Relaxed point defects in MgZn4S5 (P3m1)

Each is one defect in a periodic cell, named by the atoms that it adds and removes. Nearby atoms may have rearranged, and its site needn't be the most stable one. Unless it was free, the lattice is the bulk crystal's, which may come from another functional.

One interstitial Zn atom (Mg18S90Zn73, charge +2), relaxed in r2SCAN:
181
Lattice="11.5333 0 0 5.7666 9.9881 0 0 0 31.5492" pbc="T T T"
S 3.854 2.227 0.853
S 7.694 2.227 0.882
S 11.535 2.227 0.852
S 5.774 5.552 0.882
S 9.614 5.552 0.88
S 13.461 5.556 0.857
S 7.694 8.878 0.852
S 11.541 8.883 0.857
S 15.382 8.882 0.857
Zn 3.853 2.223 3.147
Zn 11.51 2.228 3.145
Zn 7.686 8.85 3.145
Zn 7.682 2.204 3.183
Zn 5.756 5.542 3.183
Zn 9.604 5.54 3.182
Zn 13.447 5.562 3.153
Zn 11.54 8.861 3.153
Zn 15.364 8.866 3.153
S 0.005 0.002 3.939
S 13.453 3.328 3.938
S 9.608 9.986 3.938
S 5.76 3.322 4.021
S 9.612 3.322 4.023
S 7.686 6.661 4.023
S 11.529 6.655 3.985
S 15.373 6.659 3.986
S 13.455 9.977 3.988
Mg 13.462 3.434 6.318
Mg 9.701 9.951 6.319
Mg 17.227 9.952 6.32
Mg 5.799 3.353 6.441
Mg 9.589 3.354 6.444
Mg 7.694 6.637 6.443
Mg 11.551 6.673 6.409
Mg 15.375 6.673 6.412
Mg 13.462 9.986 6.413
S 3.78 2.188 7.388
S 7.695 2.215 7.362
S 11.615 2.188 7.392
S 5.761 5.565 7.361
S 9.632 5.568 7.359
S 13.463 5.567 7.354
S 11.547 8.883 7.354
S 15.381 8.885 7.352
S 7.698 8.976 7.394
Zn 1.931 1.124 8.444
Zn 7.687 2.18 9.693
Zn 5.733 5.567 9.692
Zn 9.641 5.568 9.689
Zn 13.452 5.564 9.685
Zn 11.546 8.862 9.684
Zn 15.358 8.865 9.682
Zn 3.965 2.277 9.871
Zn 11.409 2.281 9.871
Zn 7.677 8.742 9.87
S 1.922 3.299 10.446
S 0.02 0.013 10.459
S 3.821 0.007 10.452
S 5.829 3.366 10.497
S 9.547 3.371 10.497
S 7.692 6.585 10.498
S 11.542 6.661 10.467
S 15.369 6.663 10.466
S 13.455 9.977 10.465
Zn 7.696 0.009 12.835
Zn 3.851 6.667 12.836
Zn 11.546 6.671 12.837
Zn 0.009 0.012 12.883
Zn 3.851 0.011 12.876
Zn 1.931 3.338 12.874
Zn 5.791 3.349 12.881
Zn 9.603 3.358 12.88
Zn 7.703 6.643 12.88
S 3.854 2.229 13.559
S 7.696 2.218 13.576
S 11.532 2.234 13.557
S 5.765 5.562 13.577
S 9.632 5.565 13.583
S 13.461 5.553 13.558
S 7.695 8.875 13.557
S 11.536 8.886 13.558
S 15.383 8.884 13.556
Zn 3.839 2.21 15.942
Zn 7.686 2.205 15.944
Zn 11.527 2.213 15.94
Zn 5.759 5.541 15.945
Zn 9.608 5.541 15.949
Zn 13.452 5.541 15.935
Zn 7.685 8.866 15.94
Zn 11.53 8.87 15.935
Zn 15.374 8.87 15.933
S 1.92 3.325 16.651
S 5.764 3.321 16.655
S 9.611 3.322 16.657
S 7.686 6.654 16.657
S 11.534 6.655 16.654
S 15.375 6.656 16.655
S 5.766 9.983 16.651
S 9.61 9.981 16.651
S 13.455 9.979 16.656
Zn 0.007 0.011 19.015
Zn 3.852 0.01 19.015
Zn 7.696 0.009 19.016
Zn 1.928 3.341 19.015
Zn 5.773 3.34 19.017
Zn 9.618 3.342 19.018
Zn 3.85 6.67 19.016
Zn 7.696 6.67 19.018
Zn 11.54 6.67 19.015
S 3.846 2.227 19.748
S 7.693 2.227 19.749
S 11.537 2.227 19.749
S 5.77 5.556 19.749
S 13.459 5.556 19.748
S 7.693 8.887 19.75
S 11.536 8.885 19.749
S 15.383 8.886 19.748
S 9.615 5.557 19.751
Zn 3.839 2.211 22.1
Zn 7.682 2.208 22.101
Zn 11.527 2.21 22.101
Zn 5.758 5.54 22.1
Zn 9.606 5.541 22.103
Zn 13.449 5.539 22.1
Zn 7.681 8.87 22.101
Zn 11.526 8.87 22.1
Zn 15.371 8.869 22.1
S 9.606 3.324 22.849
S 7.685 6.652 22.85
S 1.92 3.324 22.851
S 5.764 3.325 22.851
S 11.532 6.655 22.853
S 15.373 6.653 22.853
S 9.607 9.983 22.851
S 13.452 9.981 22.853
S 17.295 9.982 22.852
Zn 0.006 0.01 25.193
Zn 3.848 0.009 25.192
Zn 7.695 0.01 25.193
Zn 1.927 3.338 25.192
Zn 5.772 3.339 25.192
Zn 9.616 3.338 25.19
Zn 3.85 6.668 25.194
Zn 7.694 6.668 25.191
Zn 11.538 6.668 25.193
S 3.847 2.225 25.956
S 7.691 2.226 25.955
S 11.534 2.226 25.957
S 5.77 5.554 25.955
S 9.612 5.553 25.955
S 13.457 5.554 25.954
S 7.69 8.882 25.956
S 11.535 8.885 25.953
S 15.381 8.884 25.954
Zn 3.838 2.209 28.282
Zn 7.683 2.21 28.28
Zn 11.526 2.21 28.282
Zn 5.761 5.537 28.28
Zn 9.604 5.538 28.28
Zn 13.449 5.54 28.28
Zn 7.684 8.866 28.282
Zn 11.529 8.865 28.279
Zn 15.37 8.866 28.28
S 1.919 3.325 29.065
S 5.765 3.322 29.07
S 9.607 3.324 29.071
S 3.844 6.651 29.068
S 7.686 6.65 29.07
S 11.529 6.65 29.069
S 5.763 9.98 29.064
S 9.611 9.98 29.065
S 13.452 9.983 29.068
Mg 0.003 0.003 31.493
Mg 3.851 0.003 31.493
Mg 7.694 0.01 31.499
Mg 1.927 3.336 31.493
Mg 5.778 3.338 31.501
Mg 9.608 3.337 31.501
Mg 3.855 6.66 31.498
Mg 7.693 6.654 31.501
Mg 11.533 6.66 31.499

One interstitial Zn atom (Mg18S90Zn73, charge +1, atomic moments summing to 0.6 μB), loosely relaxed in r2SCAN:
181
Lattice="11.5333 0 0 5.7666 9.9881 0 0 0 31.5492" pbc="T T T"
S 3.851 2.226 0.851
S 7.694 2.224 0.861
S 11.537 2.226 0.85
S 5.771 5.554 0.861
S 9.616 5.554 0.859
S 13.461 5.557 0.854
S 7.695 8.881 0.851
S 11.542 8.882 0.854
S 15.381 8.882 0.855
Zn 3.853 2.223 3.16
Zn 7.683 2.201 3.174
Zn 11.514 2.228 3.16
Zn 5.752 5.547 3.174
Zn 9.61 5.544 3.172
Zn 13.446 5.564 3.165
Zn 7.687 8.853 3.161
Zn 11.541 8.86 3.165
Zn 15.364 8.867 3.166
S 0.002 0.001 3.932
S 13.455 3.332 3.934
S 9.612 9.986 3.935
S 5.771 3.329 3.981
S 9.602 3.329 3.98
S 7.686 6.648 3.979
S 11.529 6.656 3.99
S 15.372 6.66 3.988
S 13.454 9.978 3.988
Mg 13.462 3.418 6.342
Mg 9.688 9.954 6.343
Mg 17.236 9.955 6.34
Mg 7.696 -0.001 6.438
Mg 5.799 3.351 6.418
Mg 9.582 3.355 6.416
Mg 7.694 6.624 6.415
Mg 11.547 6.67 6.438
Mg 15.378 6.67 6.438
S 3.829 2.214 7.322
S 7.694 2.221 7.347
S 11.556 2.219 7.312
S 5.767 5.557 7.347
S 9.625 5.56 7.346
S 7.696 8.903 7.309
S 13.463 5.565 7.358
S 11.547 8.882 7.359
S 15.379 8.883 7.36
Zn 1.92 1.112 8.419
Zn 7.688 2.196 9.689
Zn 5.747 5.56 9.688
Zn 9.623 5.556 9.686
Zn 13.451 5.574 9.7
Zn 11.552 8.86 9.701
Zn 15.351 8.863 9.703
Zn 3.88 2.24 9.828
Zn 11.497 2.241 9.819
Zn 7.688 8.837 9.814
S 5.794 3.346 10.471
S 9.589 3.345 10.471
S 13.457 3.381 10.512
S 7.69 6.635 10.47
S 11.532 6.658 10.467
S 15.375 6.66 10.467
S 9.655 9.966 10.511
S 13.454 9.985 10.467
S 17.26 9.966 10.506
Zn 7.699 0.011 12.824
Zn 5.776 3.342 12.839
Zn 9.612 3.345 12.839
Zn 3.852 6.673 12.824
Zn 7.698 6.66 12.839
Zn 11.543 6.672 12.823
Zn 11.529 0.004 12.868
Zn 13.458 3.364 12.874
Zn 9.636 9.982 12.873
S 3.847 2.225 13.574
S 7.692 2.225 13.575
S 11.533 2.23 13.576
S 5.768 5.557 13.575
S 9.621 5.559 13.576
S 13.461 5.577 13.59
S 7.693 8.879 13.576
S 11.555 8.878 13.591
S 15.373 8.881 13.586
Zn 3.842 2.213 15.931
Zn 7.685 2.21 15.93
Zn 11.526 2.214 15.933
Zn 5.76 5.541 15.93
Zn 9.607 5.542 15.93
Zn 13.45 5.546 15.938
Zn 7.685 8.867 15.933
Zn 11.532 8.868 15.939
Zn 15.374 8.87 15.936
S 1.921 3.324 16.667
S 5.767 3.325 16.67
S 9.608 3.326 16.669
S 3.844 6.655 16.672
S 7.687 6.652 16.669
S 11.53 6.654 16.673
S 5.769 9.985 16.67
S 9.609 9.985 16.668
S 13.456 9.984 16.672
Zn 0.007 0.009 19.015
Zn 3.851 0.009 19.014
Zn 7.695 0.012 19.015
Zn 1.928 3.339 19.013
Zn 5.774 3.339 19.015
Zn 9.618 3.341 19.014
Zn 3.852 6.668 19.015
Zn 7.697 6.667 19.014
Zn 11.54 6.67 19.015
S 3.847 2.226 19.76
S 7.693 2.227 19.762
S 11.536 2.226 19.761
S 5.771 5.555 19.761
S 9.616 5.556 19.763
S 13.459 5.556 19.762
S 7.693 8.884 19.761
S 11.537 8.885 19.762
S 15.381 8.885 19.761
Zn 3.839 2.211 22.101
Zn 7.682 2.211 22.102
Zn 11.527 2.21 22.101
Zn 5.761 5.539 22.101
Zn 9.605 5.54 22.102
Zn 13.45 5.54 22.102
Zn 7.682 8.87 22.101
Zn 11.527 8.87 22.102
Zn 15.371 8.869 22.101
S 1.92 3.324 22.858
S 5.763 3.324 22.86
S 9.608 3.323 22.858
S 3.842 6.653 22.86
S 7.686 6.654 22.859
S 11.53 6.654 22.859
S 5.762 9.982 22.858
S 9.608 9.983 22.858
S 13.453 9.983 22.86
Zn 0.007 0.011 25.194
Zn 3.849 0.011 25.194
Zn 7.695 0.011 25.195
Zn 1.928 3.339 25.194
Zn 5.772 3.339 25.195
Zn 9.617 3.339 25.194
Zn 3.85 6.669 25.195
Zn 7.695 6.67 25.194
Zn 11.539 6.67 25.195
S 3.847 2.225 25.961
S 7.691 2.226 25.958
S 11.536 2.226 25.96
S 5.77 5.556 25.958
S 9.614 5.555 25.958
S 13.458 5.554 25.958
S 7.691 8.885 25.96
S 11.535 8.886 25.957
S 15.382 8.885 25.957
Zn 3.838 2.207 28.288
Zn 7.683 2.207 28.285
Zn 11.527 2.206 28.287
Zn 5.761 5.536 28.284
Zn 9.605 5.536 28.285
Zn 13.45 5.538 28.285
Zn 7.683 8.865 28.287
Zn 11.529 8.864 28.284
Zn 15.37 8.865 28.284
S 1.919 3.323 29.068
S 5.765 3.321 29.069
S 9.608 3.322 29.069
S 7.686 6.649 29.069
S 11.53 6.649 29.069
S 3.844 6.65 29.069
S 5.762 9.977 29.068
S 9.611 9.978 29.068
S 13.452 9.981 29.069
Mg 0.003 0.003 31.506
Mg 3.851 0.003 31.506
Mg 7.694 0.005 31.505
Mg 1.927 3.336 31.506
Mg 5.774 3.335 31.507
Mg 9.613 3.335 31.507
Mg 3.85 6.662 31.505
Mg 7.693 6.66 31.507
Mg 11.536 6.662 31.506

S in place of one Mg atom (Mg17S91Zn72, charge +2), loosely relaxed in r2SCAN:
180
Lattice="11.5333 0 0 5.7666 9.9881 0 0 0 31.5492" pbc="T T T"
S 11.538 2.235 0.828
S 15.376 8.881 0.843
S 3.851 2.224 0.872
S 7.691 2.226 0.863
S 5.771 5.553 0.875
S 9.615 5.557 0.861
S 13.464 5.554 0.867
S 7.696 8.882 0.856
S 11.537 8.882 0.862
Zn 11.522 2.248 3.122
Zn 15.354 8.867 3.14
Zn 3.843 2.205 3.174
Zn 7.665 2.23 3.163
Zn 5.763 5.538 3.179
Zn 9.604 5.558 3.161
Zn 13.445 5.551 3.168
Zn 7.701 8.856 3.157
Zn 11.525 8.864 3.162
S 11.523 0.02 3.83
S 7.688 0.004 3.969
S 5.756 3.33 4.008
S 9.61 3.332 3.967
S 13.443 3.325 3.979
S 7.688 6.66 3.999
S 11.53 6.657 3.978
S 15.374 6.671 3.988
S 9.608 9.975 3.993
Mg 3.895 0.022 6.414
Mg 7.631 0.084 6.37
Mg 1.977 3.321 6.384
Mg 9.526 3.34 6.365
Mg 5.747 3.366 6.446
Mg 3.865 6.645 6.4
Mg 7.704 6.638 6.421
Mg 11.547 6.658 6.402
S 11.457 0.038 6.638
S 9.646 5.526 7.344
S 13.463 5.54 7.336
S 11.575 8.867 7.349
S 11.488 2.011 7.392
S 3.839 2.215 7.356
S 7.674 2.243 7.361
S 5.773 5.595 7.355
S 7.707 8.9 7.448
S 15.472 9.028 7.412
Zn 3.848 2.204 9.699
Zn 7.665 2.234 9.708
Zn 5.773 5.541 9.696
Zn 9.627 5.553 9.698
Zn 13.438 5.557 9.691
Zn 11.536 8.855 9.7
Zn 7.724 8.851 9.835
Zn 15.381 8.891 9.93
Zn 11.527 2.187 9.957
S 1.926 3.332 10.439
S 3.846 6.651 10.441
S 3.871 -0.001 10.467
S 7.677 0.017 10.458
S 5.753 3.335 10.451
S 9.603 3.332 10.453
S 7.699 6.631 10.466
S 11.537 6.654 10.455
S 5.798 9.958 10.538
Zn 3.862 0.01 12.842
Zn 7.686 0.019 12.842
Zn 1.936 3.341 12.832
Zn 5.771 3.347 12.817
Zn 9.609 3.345 12.842
Zn 3.851 6.659 12.831
Zn 7.704 6.651 12.841
Zn 11.545 6.67 12.823
Zn 5.785 9.981 12.927
S 3.852 2.228 13.556
S 7.687 2.233 13.56
S 11.537 2.232 13.557
S 5.77 5.557 13.558
S 9.628 5.555 13.564
S 13.46 5.553 13.555
S 7.715 8.867 13.573
S 11.541 8.881 13.565
S 15.369 8.876 13.56
Zn 3.839 2.211 15.923
Zn 7.681 2.213 15.926
Zn 11.527 2.216 15.93
Zn 5.76 5.54 15.923
Zn 9.609 5.54 15.929
Zn 13.451 5.54 15.923
Zn 7.69 8.862 15.938
Zn 11.531 8.87 15.929
Zn 15.373 8.868 15.931
S 1.92 3.324 16.654
S 5.763 3.326 16.655
S 9.608 3.324 16.656
S 7.687 6.648 16.658
S 3.842 6.654 16.656
S 11.534 6.654 16.654
S 5.768 9.984 16.653
S 9.611 9.984 16.656
S 13.457 9.984 16.656
Zn 0.007 0.008 19.01
Zn 3.852 0.009 19.01
Zn 7.694 0.01 19.01
Zn 1.929 3.338 19.009
Zn 5.772 3.338 19.009
Zn 9.617 3.339 19.01
Zn 3.851 6.665 19.01
Zn 7.697 6.665 19.011
Zn 11.54 6.666 19.008
S 15.38 8.883 19.75
S 3.846 2.225 19.753
S 7.692 2.226 19.753
S 11.536 2.224 19.751
S 5.77 5.553 19.752
S 9.616 5.553 19.754
S 13.458 5.554 19.753
S 7.693 8.882 19.751
S 11.536 8.882 19.753
Zn 3.838 2.211 22.098
Zn 7.681 2.211 22.098
Zn 11.526 2.21 22.097
Zn 5.76 5.541 22.097
Zn 9.605 5.54 22.099
Zn 13.449 5.541 22.098
Zn 7.681 8.869 22.097
Zn 11.527 8.869 22.098
Zn 15.371 8.87 22.096
S 1.919 3.324 22.853
S 5.763 3.325 22.854
S 9.608 3.324 22.853
S 3.841 6.654 22.854
S 7.686 6.654 22.853
S 11.53 6.654 22.854
S 5.763 9.982 22.854
S 9.608 9.983 22.853
S 13.453 9.983 22.853
Zn 0.006 0.01 25.191
Zn 3.85 0.009 25.19
Zn 7.695 0.01 25.191
Zn 1.928 3.339 25.191
Zn 5.772 3.339 25.191
Zn 9.616 3.339 25.19
Zn 3.85 6.668 25.191
Zn 7.694 6.668 25.19
Zn 11.539 6.669 25.191
S 3.847 2.224 25.955
S 7.69 2.225 25.955
S 11.535 2.226 25.954
S 5.769 5.554 25.955
S 9.613 5.554 25.954
S 13.458 5.554 25.954
S 7.691 8.883 25.954
S 11.535 8.884 25.954
S 15.38 8.884 25.954
Zn 3.839 2.206 28.281
Zn 7.682 2.21 28.281
Zn 11.528 2.206 28.281
Zn 5.762 5.536 28.281
Zn 9.604 5.539 28.28
Zn 13.449 5.538 28.28
Zn 7.683 8.866 28.28
Zn 11.528 8.864 28.28
Zn 15.372 8.865 28.28
S 1.921 3.322 29.065
S 5.763 3.322 29.07
S 9.609 3.323 29.063
S 3.843 6.649 29.067
S 7.686 6.652 29.069
S 11.531 6.65 29.069
S 5.764 9.978 29.066
S 9.609 9.979 29.069
S 13.453 9.981 29.064
Mg 0.004 0.003 31.498
Mg 3.853 0.008 31.5
Mg 7.684 0.008 31.495
Mg 1.939 3.339 31.495
Mg 5.768 3.336 31.504
Mg 9.604 3.341 31.492
Mg 3.852 6.655 31.498
Mg 7.689 6.658 31.501
Mg 11.54 6.661 31.502

S in place of one Mg atom (Mg17S91Zn72, charge -2), loosely relaxed in r2SCAN:
180
Lattice="11.5333 0 0 5.7666 9.9881 0 0 0 31.5492" pbc="T T T"
Mg 9.724 3.262 0.043
Mg 13.412 3.264 0.026
Mg 5.82 3.364 0
Mg 11.571 6.683 0.018
Mg 7.684 6.792 0.043
Mg 9.534 9.986 0.026
S 13.532 5.538 0.783
S 9.62 5.555 0.831
S 11.562 8.954 0.783
S 11.578 2.107 0.885
S 7.727 2.209 0.871
S 3.898 2.253 0.863
S 5.773 5.593 0.874
S 7.615 8.976 0.885
S 14.929 8.622 1.453
Zn 11.601 2.292 3.107
Zn 9.653 5.574 3.142
Zn 13.548 5.608 3.1
Zn 7.789 8.901 3.107
Zn 11.634 8.928 3.1
Zn 3.884 2.241 3.174
Zn 7.745 2.226 3.188
Zn 5.801 5.594 3.189
Zn 15.539 8.968 3.576
S 11.603 6.699 3.932
S 3.945 0.025 3.983
S 1.993 3.402 3.983
S 5.822 3.362 3.981
S 9.662 3.368 3.992
S 7.747 6.685 3.993
S 0.16 0.092 4.115
S 7.705 0.064 4.132
S 3.906 6.64 4.132
Mg 3.892 0.022 6.4
Mg 1.962 3.362 6.4
Mg 5.807 3.355 6.403
Mg 9.653 3.353 6.412
Mg 7.729 6.685 6.412
Mg 11.583 6.688 6.368
Mg 0.066 0.039 6.509
Mg 7.705 0.041 6.525
Mg 3.885 6.654 6.525
S 3.884 2.245 7.334
S 9.664 5.581 7.324
S 7.729 2.276 7.381
S 11.577 2.273 7.378
S 5.833 5.558 7.381
S 13.466 5.566 7.375
S 7.756 8.892 7.377
S 11.553 8.88 7.374
S 15.421 8.905 7.385
Zn 3.871 2.233 9.644
Zn 9.642 5.568 9.632
Zn 7.714 2.239 9.686
Zn 11.555 2.24 9.682
Zn 5.796 5.56 9.685
Zn 13.462 5.551 9.681
Zn 7.719 8.887 9.68
Zn 11.54 8.88 9.68
Zn 15.402 8.892 9.69
S 0.03 0.017 10.464
S 3.866 0.025 10.464
S 7.704 0.012 10.457
S 1.954 3.335 10.462
S 5.786 3.341 10.46
S 9.636 3.358 10.459
S 3.862 6.668 10.455
S 7.724 6.668 10.46
S 11.552 6.669 10.465
Zn 3.852 0.02 12.784
Zn 7.697 0.017 12.778
Zn 11.541 0.016 12.784
Zn 1.934 3.343 12.782
Zn 5.776 3.346 12.779
Zn 9.616 3.351 12.78
Zn 3.852 6.67 12.778
Zn 7.702 6.668 12.781
Zn 11.542 6.676 12.783
S 3.853 2.234 13.561
S 7.694 2.231 13.557
S 11.536 2.234 13.553
S 5.772 5.561 13.556
S 9.62 5.562 13.563
S 13.46 5.559 13.557
S 7.694 8.887 13.552
S 11.539 8.892 13.557
S 15.381 8.887 13.554
Zn 3.832 2.207 15.894
Zn 7.68 2.206 15.89
Zn 11.523 2.208 15.887
Zn 5.755 5.54 15.889
Zn 9.598 5.538 15.895
Zn 13.445 5.538 15.89
Zn 7.677 8.869 15.886
Zn 11.523 8.867 15.889
Zn 15.369 8.868 15.886
S 5.759 3.322 16.652
S 9.604 3.32 16.655
S 13.446 3.322 16.657
S 7.679 6.655 16.656
S 11.526 6.651 16.654
S 15.369 6.653 16.655
S 9.602 9.978 16.657
S 13.449 9.978 16.654
S 17.292 9.981 16.657
Zn 3.836 0 19.004
Zn 7.681 0.001 19.004
Zn 11.525 0 19.007
Zn 5.762 3.333 18.999
Zn 9.603 3.329 19.003
Zn 13.446 3.331 19.004
Zn 7.68 6.661 19.003
Zn 11.527 6.661 19.001
Zn 15.37 6.662 19.004
S 3.836 2.22 19.744
S 9.601 5.548 19.744
S 13.444 5.548 19.749
S 7.677 2.217 19.751
S 11.521 2.218 19.752
S 5.755 5.547 19.75
S 7.678 8.876 19.753
S 11.521 8.876 19.75
S 15.365 8.877 19.754
Zn 3.825 2.211 22.1
Zn 7.667 2.206 22.109
Zn 11.511 2.196 22.113
Zn 5.742 5.537 22.109
Zn 9.587 5.537 22.099
Zn 13.434 5.536 22.108
Zn 7.656 8.873 22.114
Zn 11.509 8.868 22.109
Zn 15.354 8.866 22.118
S 5.746 3.319 22.844
S 9.592 3.322 22.838
S 13.437 3.316 22.837
S 7.67 6.649 22.837
S 11.51 6.647 22.841
S 15.356 6.645 22.846
S 9.588 9.984 22.836
S 13.43 9.979 22.846
S 17.274 9.976 22.863
Zn 5.747 3.322 25.213
Zn 9.597 3.34 25.206
Zn 13.437 3.313 25.204
Zn 11.5 6.638 25.211
Zn 15.352 6.649 25.222
Zn 7.68 6.654 25.205
Zn 9.589 9.986 25.204
Zn 13.428 9.974 25.222
Zn 17.273 9.975 25.253
S 7.672 2.218 25.931
S 11.508 2.226 25.922
S 5.754 5.538 25.934
S 13.419 5.526 25.928
S 7.683 8.862 25.924
S 11.493 8.856 25.928
S 15.337 8.859 25.921
S 3.825 2.211 25.96
S 9.582 5.541 25.972
Zn 3.803 2.197 28.344
Zn 7.667 2.213 28.307
Zn 11.498 2.175 28.309
Zn 5.75 5.532 28.309
Zn 13.398 5.502 28.3
Zn 7.633 8.872 28.313
Zn 11.465 8.854 28.3
Zn 15.349 8.861 28.348
Zn 9.566 5.523 28.363
S 17.276 9.975 28.906
S 15.327 6.587 28.972
S 13.37 9.982 28.974
S 5.745 3.318 29.069
S 9.588 3.307 29.084
S 13.415 3.309 29.069
S 11.498 6.641 29.074
S 7.657 6.653 29.084
S 9.574 9.967 29.069
S 16.013 9.245 31.257
Mg 15.457 6.821 31.447
Mg 13.637 9.98 31.448

S in place of one Mg atom (Mg17S91Zn72, charge +1, atomic moments summing to 0.7 μB), loosely relaxed in r2SCAN:
180
Lattice="11.5333 0 0 5.7666 9.9881 0 0 0 31.5492" pbc="T T T"
S 11.54 2.233 0.822
S 7.707 8.877 0.843
S 11.54 8.881 0.847
S 15.377 8.881 0.836
S 3.85 2.226 0.864
S 7.687 2.23 0.85
S 5.769 5.558 0.874
S 9.617 5.554 0.85
S 13.465 5.553 0.867
Zn 11.533 2.188 3.13
Zn 15.402 8.892 3.15
Zn 3.842 2.212 3.179
Zn 7.663 2.236 3.16
Zn 9.608 5.547 3.162
Zn 13.448 5.549 3.181
Zn 5.76 5.557 3.191
Zn 7.693 8.868 3.161
Zn 11.531 8.865 3.156
S 7.692 0.009 3.941
S 9.617 3.319 3.948
S 5.786 9.984 3.851
S 5.756 3.341 4
S 13.441 3.322 3.975
S 7.7 6.652 3.982
S 11.529 6.657 3.976
S 15.368 6.681 3.989
S 9.628 9.983 3.97
Mg 7.607 0.109 6.342
Mg 3.92 0.024 6.4
Mg 1.932 3.283 6.392
Mg 9.523 3.324 6.354
Mg 5.724 3.404 6.447
Mg 11.547 6.647 6.413
Mg 7.728 6.65 6.418
Mg 15.38 6.697 6.414
S 11.4 0.039 6.871
S 9.651 5.497 7.339
S 13.47 5.518 7.328
S 5.766 5.635 7.348
S 11.593 8.861 7.343
S 11.432 2.078 7.445
S 3.834 2.223 7.35
S 7.644 2.264 7.352
S 7.86 8.844 7.424
S 15.329 9.044 7.448
Zn 3.846 2.2 9.693
Zn 7.663 2.233 9.701
Zn 9.617 5.534 9.688
Zn 13.441 5.548 9.681
Zn 5.775 5.559 9.688
Zn 7.762 8.838 9.748
Zn 11.537 8.865 9.691
Zn 11.523 2.185 9.91
Zn 15.358 8.891 9.887
S 1.927 3.328 10.45
S 5.751 3.346 10.444
S 11.533 6.652 10.445
S 3.88 0.004 10.482
S 7.666 0.025 10.484
S 9.596 3.324 10.474
S 7.705 6.63 10.471
S 3.839 6.651 10.45
S 5.808 9.938 10.49
Zn 3.868 0.01 12.836
Zn 7.686 0.023 12.847
Zn 1.936 3.339 12.824
Zn 9.61 3.34 12.842
Zn 5.77 3.352 12.802
Zn 3.852 6.659 12.822
Zn 7.71 6.651 12.826
Zn 11.546 6.668 12.805
Zn 5.792 9.973 12.865
S 3.855 2.231 13.564
S 7.682 2.238 13.575
S 11.539 2.219 13.558
S 5.772 5.558 13.562
S 9.632 5.553 13.571
S 13.459 5.553 13.562
S 7.716 8.868 13.571
S 11.544 8.875 13.575
S 15.376 8.88 13.562
Zn 3.839 2.209 15.92
Zn 7.68 2.214 15.929
Zn 11.531 2.209 15.921
Zn 5.763 5.54 15.918
Zn 9.608 5.539 15.926
Zn 13.451 5.538 15.919
Zn 7.689 8.864 15.926
Zn 11.529 8.866 15.928
Zn 15.375 8.867 15.923
S 1.921 3.323 16.66
S 5.76 3.326 16.663
S 9.613 3.322 16.659
S 3.844 6.651 16.66
S 7.687 6.651 16.666
S 11.533 6.65 16.663
S 5.768 9.981 16.662
S 9.61 9.981 16.665
S 13.457 9.982 16.66
Zn 0.006 0.007 19.011
Zn 3.853 0.009 19.011
Zn 7.695 0.009 19.008
Zn 1.928 3.337 19.009
Zn 5.772 3.337 19.01
Zn 9.617 3.336 19.008
Zn 3.85 6.665 19.009
Zn 7.697 6.664 19.012
Zn 11.54 6.665 19.01
S 3.847 2.225 19.756
S 7.692 2.225 19.757
S 11.536 2.224 19.755
S 5.769 5.553 19.756
S 9.616 5.551 19.757
S 13.458 5.553 19.756
S 7.693 8.882 19.754
S 11.538 8.882 19.756
S 15.379 8.882 19.754
Zn 3.838 2.212 22.099
Zn 7.683 2.211 22.1
Zn 11.527 2.21 22.098
Zn 5.759 5.542 22.098
Zn 9.605 5.541 22.1
Zn 13.45 5.54 22.099
Zn 7.682 8.87 22.097
Zn 11.526 8.87 22.099
Zn 15.372 8.871 22.097
S 1.918 3.323 22.855
S 5.763 3.326 22.854
S 9.608 3.325 22.854
S 7.685 6.654 22.855
S 11.531 6.654 22.854
S 15.374 6.655 22.855
S 5.764 9.983 22.857
S 9.606 9.984 22.854
S 13.452 9.982 22.854
Zn 0.005 0.009 25.195
Zn 3.85 0.009 25.192
Zn 7.694 0.009 25.192
Zn 1.928 3.338 25.192
Zn 5.772 3.339 25.191
Zn 9.615 3.338 25.192
Zn 7.694 6.668 25.193
Zn 11.538 6.668 25.191
Zn 15.382 6.668 25.193
S 3.847 2.225 25.955
S 7.689 2.225 25.956
S 11.535 2.226 25.955
S 5.768 5.554 25.955
S 9.613 5.554 25.954
S 13.456 5.554 25.956
S 7.692 8.883 25.955
S 11.535 8.883 25.955
S 15.379 8.883 25.955
Zn 3.838 2.207 28.283
Zn 7.681 2.211 28.284
Zn 11.529 2.202 28.285
Zn 5.762 5.537 28.283
Zn 9.604 5.537 28.282
Zn 13.449 5.538 28.283
Zn 7.682 8.866 28.284
Zn 11.529 8.866 28.284
Zn 15.373 8.865 28.284
S 1.921 3.323 29.063
S 5.761 3.323 29.068
S 9.61 3.321 29.06
S 3.843 6.648 29.066
S 7.687 6.65 29.066
S 11.53 6.65 29.066
S 5.764 9.977 29.066
S 9.61 9.98 29.063
S 13.454 9.983 29.061
Mg 3.853 0.009 31.502
Mg 7.691 0.008 31.499
Mg 1.934 3.339 31.501
Mg 5.764 3.342 31.509
Mg 9.609 3.336 31.497
Mg 3.849 6.659 31.505
Mg 7.691 6.658 31.506
Mg 11.542 6.658 31.506
Mg 5.777 9.987 31.511
